Relaxed structures from a DFT study of a free-standing 0.82 nm diameter [100] nanowire of RhAl (Pm-3m); 12 atoms per repeat

They can include metastable forms, forms that only their symmetry keeps from distorting, and reference structures, such as a clean host or a free molecule. Many lattices were held, and may come from another functional.

A wire (6 Al and 6 Rh atoms), relaxed in PBEsol:
12
Lattice="2.9774 0 0 0 18.6 0 0 -9.3 16.1081" pbc="T F F"
Rh 0 3.924 4.56
Al 1.489 2.441 5.846
Al 1.489 5.44 5.816
Rh 0 1.156 7.329
Rh 0 3.938 7.342
Rh 0 6.796 7.308
Al 1.489 2.412 8.844
Al 1.489 5.394 8.798
Al 1.489 8.169 8.76
Rh 0 3.904 10.2
Rh 0 6.868 10.272
Al 1.489 5.356 11.573

A wire (6 Al and 6 Rh atoms), relaxed in r2SCAN:
12
Lattice="2.9774 0 0 0 18.6 0 0 -9.3 16.1081" pbc="T F F"
Rh 0 3.923 4.548
Al 1.489 2.446 5.849
Al 1.489 5.441 5.816
Rh 0 1.144 7.327
Rh 0 3.935 7.339
Rh 0 6.802 7.306
Al 1.489 2.412 8.845
Al 1.489 5.398 8.803
Al 1.489 8.169 8.759
Rh 0 3.902 10.205
Rh 0 6.874 10.278
Al 1.489 5.355 11.573
